Relaxed surfaces of SrSbIO2 (Cmcm)

Miller indices refer to the conventional cell with roughly a = 5.8 Å, b = 13.8 Å, c = 5.6 Å. A slab's termination, or an adsorbate's site, needn't be the most stable one. Unless it was free, the lattice is the bulk crystal's, which may come from another functional.

A (010) slab (4 I, 8 O, 4 Sb and 4 Sr atoms), relaxed in r2SCAN+rVV10:
20
Lattice="5.5704 0 0 0 5.8096 0 0 0 28.7301" pbc="T T F"
I 4.178 0 7.822
Sr 1.393 0 9.67
Sb 4.178 2.905 10.067
O 0.013 1.627 10.999
O 2.773 1.627 10.999
O 0.013 4.182 10.999
O 2.773 4.182 10.999
Sb 1.393 2.905 11.94
Sr 4.178 0 12.344
I 1.393 0 14.297
I 4.178 2.905 14.433
Sr 1.393 2.905 16.387
Sb 4.178 0 16.79
O 2.798 1.278 17.731
O 5.558 1.278 17.731
O 2.798 4.532 17.731
O 5.558 4.532 17.731
Sb 1.393 0 18.663
Sr 4.178 2.905 19.06
I 1.393 2.905 20.908
